Relaxed structures from a DFT study of F at the coincidence interface of Ir(111) with Al-terminated α-Al2O3(0001)

They can include metastable forms and reference structures, such as a clean host or a free molecule. Learned potentials proposed many of the starting structures, and made any amorphous part.

A periodic cell (Al32FIr72O48), relaxed in r2SCAN with the first 28 atoms held:
153
Lattice="8.1561 4.7089 0 -8.1561 4.7089 0 0 0 22.6307" pbc="T T T"
O 1.307 0.859 19.34
O 2.683 3.057 19.34
O -2.771 3.213 19.34
O 0.092 3.15 19.34
O 5.385 3.213 19.34
O -1.395 5.411 19.34
O 6.761 5.411 19.34
O -3.987 5.504 19.34
O 4.17 5.504 19.34
O 1.307 5.568 19.34
O 2.683 7.766 19.34
O 0.092 7.859 19.34
Al -1.358 2.355 19.855
Al -5.436 4.71 19.855
Al 2.72 4.71 19.855
Al -1.358 7.064 19.855
Ir 1.306 0.819 21.893
Ir 2.718 3.076 21.893
Ir -2.772 3.174 21.893
Ir 0.058 3.17 21.893
Ir 5.384 3.174 21.893
Ir -1.36 5.43 21.893
Ir 6.796 5.43 21.893
Ir -4.02 5.525 21.893
Ir 1.306 5.528 21.893
Ir 4.136 5.525 21.893
Ir 2.718 7.785 21.893
Ir 0.058 7.879 21.893
Ir -1.359 2.355 1.427
Ir -5.438 4.709 1.427
Ir 2.719 4.71 1.427
Ir -1.359 7.064 1.423
Ir 0.001 0.001 1.46
Ir -4.077 2.355 1.457
Ir 1.359 2.356 1.462
Ir 4.077 2.355 1.46
Ir -2.719 4.711 1.459
Ir 0.001 4.709 1.46
Ir 5.439 4.71 1.459
Ir 1.359 7.064 1.459
Ir -2.717 1.573 3.63
Ir 0 1.571 3.635
Ir 2.721 1.57 3.635
Ir -6.797 3.926 3.633
Ir -4.08 3.926 3.631
Ir -1.357 3.926 3.633
Ir 1.36 3.927 3.635
Ir 4.079 3.925 3.633
Ir -2.72 6.284 3.629
Ir -0.002 6.277 3.63
Ir 2.721 6.277 3.63
Ir -1.354 8.634 3.63
Ir -2.726 3.142 5.858
Ir -0.011 3.149 5.851
Ir 2.733 3.148 5.851
Ir -6.796 5.482 5.852
Ir -4.072 5.495 5.866
Ir -1.36 5.503 5.859
Ir 1.359 5.501 5.866
Ir 4.085 5.504 5.857
Ir 6.795 5.492 5.865
Ir -2.71 7.85 5.86
Ir -0.003 7.845 5.86
Ir 2.725 7.842 5.856
Ir -1.369 2.356 8.029
Ir 1.361 2.357 7.975
Ir -5.428 4.701 8.029
Ir -2.705 4.707 8.048
Ir 2.726 4.722 8.029
Ir 5.43 4.704 8.048
Ir 1.36 7.077 8.047
Ir -4.076 2.357 8.092
Ir -0.007 4.731 8.063
Ir -4.056 7.065 8.063
Ir -1.358 7.066 8.07
Ir -0.009 9.404 8.063
Ir -0.054 1.54 10.13
Ir 1.361 3.99 10.127
Ir -5.385 6.245 10.127
Ir -2.696 1.563 10.262
Ir -6.754 3.913 10.263
Ir -4.081 3.95 10.264
Ir -1.39 3.897 10.262
Ir 4.07 3.968 10.263
Ir -2.667 6.255 10.285
Ir -0.003 6.337 10.284
Ir 2.7 6.266 10.262
Ir -1.406 8.605 10.282
F 1.368 2.369 11.483
Al 0.002 0.048 12.369
Al 4.037 2.332 12.368
Al -4.077 2.355 12.369
Al 0.042 4.686 12.369
O -1.435 3.895 12.837
O 6.698 3.913 12.796
O 4.09 4.006 12.837
O -2.657 6.2 12.794
O 0.04 6.373 12.796
O 1.424 8.583 12.838
O -4.045 4.014 12.855
O 5.5 6.207 12.855
O 2.627 6.262 12.856
O 0.039 1.575 13.112
O 2.699 1.601 13.116
O 1.342 3.894 13.121
Al -1.358 7.065 13.716
Al -1.363 2.354 13.808
Al -5.432 4.705 13.809
Al 2.722 4.716 13.81
Al -2.715 4.707 14.013
Al 5.435 4.71 14.013
Al 1.362 7.068 14.014
Al 1.361 2.356 14.159
O -2.629 3.097 15.005
O -5.443 3.238 15.006
O 3.998 5.44 15.006
O -1.351 5.607 14.973
O -2.624 7.787 14.973
O -0.1 7.799 14.974
O -1.415 0.878 15.062
O -0.121 3.077 15.105
O 2.727 3.277 15.105
O -6.681 5.421 15.104
O -4.128 5.399 15.063
O 1.47 5.5 15.065
Al -4.077 2.355 15.858
Al 0.007 4.726 15.863
Al 8.14 4.706 15.864
Al -4.065 7.051 15.864
Al -1.358 7.064 16.321
Al -1.359 2.36 16.369
Al -5.439 4.706 16.37
Al 2.724 4.708 16.37
O 0.001 1.456 17.223
O 2.818 1.628 17.223
O -4.074 3.811 17.211
O 4.102 3.822 17.215
O -1.28 3.996 17.214
O 1.262 3.982 17.223
O -0.003 6.175 17.197
O -2.806 6.335 17.196
O 2.818 6.339 17.211
O 5.338 6.334 17.21
O -1.266 8.683 17.196
O 1.26 8.666 17.214
Al 1.361 2.355 18.175
Al -2.72 4.712 18.17
Al 5.442 4.71 18.17
Al 1.359 7.061 18.17
Al -4.077 2.355 18.439
Al 4.081 2.359 18.437
Al -8.153 4.706 18.437
Al -0.003 4.71 18.437

A slab (Al32FIr72O48), relaxed in r2SCAN with the first 28 atoms held:
153
Lattice="8.1561 4.7089 0 -8.1561 4.7089 0 0 0 33.25" pbc="T T F"
O 1.308 0.858 13.185
O 0.092 3.149 13.185
O 2.684 3.057 13.185
O -2.77 3.213 13.185
O 5.386 3.213 13.185
O -1.394 5.411 13.185
O 6.762 5.411 13.185
O -3.986 5.504 13.185
O 4.17 5.504 13.185
O 1.308 5.567 13.185
O 2.684 7.766 13.185
O 0.092 7.858 13.185
Al -1.357 2.355 13.699
Al -5.436 4.709 13.699
Al 2.721 4.709 13.699
Al -1.357 7.064 13.699
Ir 1.307 0.819 15.738
Ir 2.719 3.075 15.738
Ir -2.771 3.173 15.738
Ir 0.058 3.17 15.738
Ir 5.385 3.173 15.738
Ir -1.359 5.43 15.738
Ir 6.797 5.43 15.738
Ir -4.02 5.525 15.738
Ir 1.307 5.528 15.738
Ir 4.136 5.525 15.738
Ir 2.719 7.784 15.738
Ir 0.058 7.879 15.738
Al 0.002 0 6.497
Al -4.076 2.355 6.497
Al 4.08 2.355 6.497
Al 0.002 4.709 6.497
O 2.613 1.553 6.673
O 0.042 1.671 6.673
O 1.429 3.84 6.673
O -1.465 3.908 6.673
O 6.691 3.908 6.673
O -4.037 4.026 6.673
O 4.12 4.026 6.673
O -2.649 6.194 6.673
O 5.507 6.194 6.673
O 2.613 6.262 6.673
O 0.041 6.38 6.673
O 1.43 8.549 6.673
Al -1.357 2.355 7.565
Al -5.435 4.709 7.565
Al 2.721 4.709 7.565
Al -1.357 7.064 7.565
Al 1.361 2.355 7.829
Al -2.717 4.709 7.829
Al 5.439 4.709 7.829
Al 1.361 7.064 7.829
O -1.354 0.888 8.834
O -2.629 3.085 8.834
O -0.089 3.091 8.834
O -5.432 3.243 8.834
O 2.724 3.243 8.834
O -6.707 5.439 8.834
O -4.167 5.445 8.834
O 1.449 5.439 8.834
O 3.989 5.445 8.834
O -1.354 5.597 8.834
O -2.629 7.794 8.834
O -0.089 7.8 8.834
Al 0.002 0 9.714
Al -4.076 2.355 9.714
Al 4.08 2.355 9.714
Al 0.002 4.709 9.714
Al -1.357 2.355 10.163
Al -5.435 4.709 10.163
Al 2.721 4.709 10.163
Al -1.357 7.064 10.163
O 0.006 1.463 11.034
O 2.812 1.628 11.034
O -4.072 3.817 11.034
O 4.085 3.817 11.034
O -1.266 3.982 11.034
O 1.266 3.974 11.034
O 6.89 3.982 11.034
O 0.007 6.171 11.034
O -2.812 6.329 11.034
O 2.812 6.337 11.034
O 5.344 6.329 11.034
O 1.266 8.683 11.034
Al 1.361 2.354 12.015
Al -2.717 4.709 12.015
Al 5.439 4.709 12.015
Al 1.361 7.064 12.015
Al -4.076 2.355 12.284
Al 4.08 2.355 12.284
Al -8.154 4.709 12.284
Al 0.002 4.709 12.284
Ir -4.075 2.353 17.95
Ir -1.358 2.354 17.916
Ir -8.153 4.708 17.944
Ir -5.438 4.708 17.913
Ir 0.001 4.709 17.948
Ir 2.719 4.709 17.916
Ir -4.077 7.063 17.948
Ir -1.361 7.062 17.917
Ir 1.361 2.357 17.958
Ir -2.719 4.709 17.956
Ir 5.439 4.708 17.956
Ir 1.36 7.065 17.952
Ir -2.717 1.571 20.135
Ir 0.002 1.567 20.137
Ir -6.795 3.925 20.139
Ir -4.08 3.925 20.137
Ir -1.356 3.924 20.135
Ir 1.361 3.925 20.135
Ir 4.079 3.925 20.135
Ir -5.436 6.275 20.137
Ir -2.717 6.279 20.135
Ir 0.003 6.282 20.137
Ir 2.719 6.281 20.137
Ir -1.353 8.633 20.137
Ir -1.358 0.786 22.368
Ir -5.436 3.14 22.378
Ir -2.716 3.141 22.375
Ir 0.002 3.14 22.374
Ir 2.723 3.14 22.375
Ir 5.439 3.14 22.375
Ir -6.795 5.493 22.378
Ir -4.074 5.495 22.369
Ir -1.357 5.494 22.375
Ir 1.361 5.493 22.368
Ir 4.08 5.494 22.374
Ir 0.003 7.849 22.378
Ir -4.078 2.358 24.578
Ir -1.358 2.352 24.57
Ir 1.363 2.351 24.579
Ir -8.14 4.703 24.611
Ir -5.447 4.703 24.606
Ir -2.719 4.713 24.575
Ir 0.007 4.711 24.573
Ir 2.718 4.711 24.57
Ir 5.443 4.713 24.575
Ir -4.074 7.06 24.574
Ir -1.353 7.066 24.573
Ir 1.363 7.08 24.613
Ir -0.01 1.597 26.743
Ir 2.734 1.595 26.743
Ir -4.048 3.922 26.743
Ir 6.772 3.92 26.743
Ir -0.015 6.258 26.744
Ir 2.738 6.255 26.743
Ir -2.714 1.57 26.75
Ir -6.794 3.925 26.818
Ir -1.356 3.924 26.751
Ir 1.363 3.927 26.75
Ir 4.08 3.926 26.751
Ir -2.717 6.279 26.751
F -6.78 3.938 28.76

A slab (Al32FIr72O48), relaxed in r2SCAN with the first 28 atoms held:
153
Lattice="8.1561 4.7089 0 -8.1561 4.7089 0 0 0 33.25" pbc="T T F"
O 1.308 0.858 13.185
O 0.092 3.149 13.185
O 2.684 3.057 13.185
O -2.77 3.213 13.185
O 5.386 3.213 13.185
O -1.394 5.411 13.185
O 6.762 5.411 13.185
O -3.986 5.504 13.185
O 4.17 5.504 13.185
O 1.308 5.567 13.185
O 2.684 7.766 13.185
O 0.092 7.858 13.185
Al -1.357 2.355 13.699
Al -5.436 4.709 13.699
Al 2.721 4.709 13.699
Al -1.357 7.064 13.699
Ir 1.307 0.819 15.738
Ir 2.719 3.075 15.738
Ir -2.771 3.173 15.738
Ir 0.058 3.17 15.738
Ir 5.385 3.173 15.738
Ir -1.359 5.43 15.738
Ir 6.797 5.43 15.738
Ir -4.02 5.525 15.738
Ir 1.307 5.528 15.738
Ir 4.136 5.525 15.738
Ir 2.719 7.784 15.738
Ir 0.058 7.879 15.738
Al 0.002 0 6.497
Al -4.076 2.355 6.497
Al 4.08 2.355 6.497
Al 0.002 4.709 6.497
O 2.613 1.553 6.672
O 0.041 1.671 6.672
O 1.429 3.84 6.672
O -1.465 3.908 6.672
O 6.691 3.908 6.672
O -4.037 4.026 6.672
O 4.119 4.026 6.672
O -2.649 6.194 6.672
O 5.507 6.194 6.672
O 2.613 6.262 6.672
O 0.041 6.38 6.672
O 1.429 8.549 6.672
Al -1.357 2.355 7.565
Al -5.435 4.709 7.565
Al 2.721 4.709 7.565
Al -1.357 7.064 7.565
Al 1.361 2.355 7.828
Al -2.717 4.709 7.828
Al 5.439 4.709 7.828
Al 1.361 7.064 7.828
O -1.354 0.888 8.833
O -2.629 3.085 8.833
O -0.089 3.091 8.833
O -5.432 3.243 8.833
O 2.724 3.243 8.833
O -6.707 5.439 8.833
O -4.167 5.445 8.833
O 1.449 5.439 8.833
O 3.989 5.445 8.833
O -1.354 5.597 8.833
O -2.629 7.794 8.833
O -0.089 7.8 8.833
Al 0.002 0 9.714
Al -4.076 2.355 9.714
Al 4.08 2.355 9.714
Al 0.002 4.709 9.714
Al -1.357 2.355 10.163
Al -5.435 4.709 10.163
Al 2.721 4.709 10.163
Al -1.357 7.064 10.163
O 0.007 1.462 11.033
O 2.812 1.628 11.033
O -4.072 3.817 11.034
O 4.085 3.817 11.034
O -1.267 3.982 11.034
O 1.266 3.974 11.033
O 6.889 3.982 11.033
O 0.007 6.171 11.034
O -2.812 6.329 11.033
O 2.812 6.337 11.034
O 5.344 6.329 11.033
O 1.266 8.683 11.034
Al 1.361 2.355 12.015
Al -2.717 4.709 12.015
Al 5.44 4.71 12.015
Al 1.361 7.064 12.015
Al 0.002 0 12.284
Al -4.076 2.355 12.284
Al 4.08 2.355 12.284
Al 0.002 4.709 12.284
Ir -4.078 2.354 17.948
Ir -1.359 2.357 17.919
Ir -5.436 4.708 17.917
Ir 0.002 4.71 17.949
Ir 2.719 4.707 17.919
Ir 5.44 4.71 17.949
Ir -1.359 7.062 17.916
Ir 1.361 2.355 17.956
Ir 4.078 2.354 17.951
Ir -8.154 4.708 17.95
Ir -2.719 4.711 17.952
Ir 1.361 7.062 17.952
Ir -2.718 1.569 20.136
Ir 0 1.57 20.135
Ir 2.72 1.569 20.139
Ir -6.798 3.926 20.133
Ir -4.075 3.923 20.136
Ir -1.358 3.921 20.134
Ir 1.36 3.924 20.138
Ir 4.084 3.928 20.135
Ir 6.797 3.924 20.137
Ir -2.717 6.282 20.137
Ir 0.001 6.283 20.136
Ir 2.723 6.277 20.138
Ir -1.356 0.786 22.368
Ir -5.438 3.143 22.366
Ir -2.722 3.141 22.378
Ir 0 3.143 22.373
Ir 2.715 3.136 22.379
Ir -6.794 5.492 22.373
Ir -4.074 5.492 22.374
Ir -1.356 5.49 22.366
Ir 1.359 5.497 22.374
Ir 4.077 5.497 22.377
Ir -2.716 7.845 22.377
Ir 0 7.844 22.378
Ir 0 0 24.581
Ir -4.048 2.343 24.633
Ir -1.359 2.354 24.577
Ir 1.36 2.354 24.581
Ir -5.431 4.705 24.573
Ir -2.709 4.711 24.575
Ir 0.001 4.715 24.577
Ir 2.722 4.716 24.568
Ir 5.44 4.71 24.562
Ir -4.07 7.062 24.572
Ir -1.354 7.094 24.629
Ir 1.367 7.07 24.575
Ir 0.059 1.604 26.721
Ir -6.779 3.921 26.749
Ir -1.354 3.939 26.749
Ir 4.041 3.902 26.727
Ir -4.074 3.939 26.757
Ir 1.36 3.937 26.752
Ir -5.426 6.271 26.752
Ir -2.723 6.268 26.754
Ir 0.015 6.275 26.756
Ir 2.707 6.278 26.754
Ir 5.417 6.268 26.78
Ir -1.378 8.619 26.779
F 6.281 5.205 28.479

A slab (Al32FIr71O48), relaxed in r2SCAN with the first 28 atoms held:
152
Lattice="8.1561 4.7089 0 -8.1561 4.7089 0 0 0 33.25" pbc="T T F"
O 1.308 0.858 13.185
O 0.092 3.149 13.185
O 2.684 3.057 13.185
O -2.77 3.213 13.185
O 5.386 3.213 13.185
O -1.394 5.411 13.185
O 6.762 5.411 13.185
O -3.986 5.504 13.185
O 4.17 5.504 13.185
O 1.308 5.567 13.185
O 2.684 7.766 13.185
O 0.092 7.858 13.185
Al -1.357 2.355 13.699
Al -5.436 4.709 13.699
Al 2.721 4.709 13.699
Al -1.357 7.064 13.699
Ir 1.307 0.819 15.738
Ir 2.719 3.075 15.738
Ir -2.771 3.173 15.738
Ir 0.058 3.17 15.738
Ir 5.385 3.173 15.738
Ir -1.359 5.43 15.738
Ir 6.797 5.43 15.738
Ir -4.02 5.525 15.738
Ir 1.307 5.528 15.738
Ir 4.136 5.525 15.738
Ir 2.719 7.784 15.738
Ir 0.058 7.879 15.738
Al 0.002 0.001 6.497
Al -4.076 2.355 6.496
Al 4.08 2.355 6.497
Al 0.002 4.709 6.497
O 2.613 1.553 6.673
O 0.041 1.671 6.672
O 1.429 3.84 6.673
O -1.465 3.908 6.672
O 6.691 3.908 6.672
O -4.037 4.026 6.672
O 4.12 4.026 6.672
O -2.649 6.194 6.672
O 5.507 6.194 6.672
O 2.613 6.262 6.672
O 0.041 6.38 6.672
O 1.43 8.549 6.672
Al -1.357 2.355 7.565
Al -5.435 4.709 7.565
Al 2.721 4.709 7.565
Al -1.357 7.064 7.565
Al 1.361 2.355 7.829
Al -2.717 4.709 7.829
Al 5.439 4.709 7.829
Al 1.361 7.064 7.829
O -1.354 0.889 8.833
O -2.629 3.085 8.834
O -0.089 3.091 8.834
O -5.432 3.243 8.834
O 2.724 3.243 8.834
O -6.707 5.439 8.833
O -4.167 5.445 8.834
O 1.449 5.44 8.834
O 3.989 5.445 8.834
O -1.354 5.598 8.833
O -2.629 7.794 8.833
O -0.089 7.8 8.833
Al 0.002 0 9.714
Al -4.076 2.355 9.714
Al 4.08 2.355 9.714
Al 0.002 4.709 9.714
Al -1.357 2.355 10.163
Al -5.435 4.709 10.163
Al 2.721 4.709 10.163
Al -1.357 7.064 10.163
O 0.007 1.462 11.033
O 2.811 1.628 11.033
O -4.072 3.817 11.033
O 4.085 3.817 11.034
O -1.267 3.982 11.034
O 1.266 3.974 11.033
O 6.889 3.982 11.033
O 0.007 6.171 11.034
O -2.812 6.329 11.033
O 2.812 6.337 11.034
O 5.344 6.329 11.034
O 1.266 8.683 11.034
Al 1.361 2.355 12.015
Al -2.717 4.71 12.015
Al 5.439 4.709 12.015
Al 1.362 7.063 12.015
Al 0.002 0 12.284
Al -4.076 2.355 12.284
Al 0.002 4.709 12.284
Al -4.076 7.063 12.284
Ir -4.078 2.355 17.948
Ir -1.357 2.355 17.917
Ir 4.077 2.354 17.947
Ir -5.439 4.709 17.915
Ir 0 4.707 17.95
Ir 2.719 4.713 17.918
Ir -1.359 7.062 17.917
Ir 1.362 2.353 17.951
Ir -2.714 4.707 17.954
Ir 5.44 4.709 17.952
Ir 8.152 4.706 17.951
Ir 1.36 7.062 17.952
Ir -2.717 1.574 20.132
Ir 0.005 1.57 20.134
Ir -6.79 3.928 20.128
Ir -4.076 3.927 20.132
Ir -1.353 3.922 20.149
Ir 1.365 3.922 20.132
Ir 4.079 3.92 20.128
Ir -5.433 6.278 20.14
Ir -2.717 6.278 20.131
Ir -0.001 6.277 20.133
Ir 2.723 6.287 20.144
Ir -1.365 8.627 20.143
Ir -1.354 0.79 22.373
Ir -2.725 3.137 22.382
Ir 0.005 3.139 22.367
Ir 2.723 3.135 22.377
Ir -6.789 5.495 22.376
Ir -4.079 5.497 22.368
Ir -1.357 5.504 22.381
Ir 1.36 5.491 22.372
Ir 4.085 5.48 22.356
Ir -2.708 7.849 22.368
Ir 2.725 7.842 22.369
Ir 0.017 7.853 22.358
Ir 0.018 0.011 24.575
Ir 1.391 2.339 24.623
Ir -4.091 2.38 24.609
Ir -1.361 2.369 24.559
Ir -5.434 4.743 24.612
Ir -2.74 4.723 24.575
Ir -0.012 4.707 24.562
Ir 2.722 4.691 24.572
Ir 5.44 4.71 24.555
Ir -4.104 7.047 24.618
Ir -1.387 7.064 24.604
Ir 1.364 7.062 24.555
Ir -2.705 1.568 26.745
Ir -0.025 1.562 26.717
Ir -1.314 3.901 26.733
Ir 6.79 3.943 26.743
Ir 1.357 3.953 26.717
Ir 4.087 3.973 26.711
Ir 0.01 6.275 26.745
Ir 2.7 6.279 26.745
Ir 1.326 8.605 26.71
Ir -4.093 3.88 26.753
Ir -2.681 6.319 26.753
F -3.925 5.406 28.215
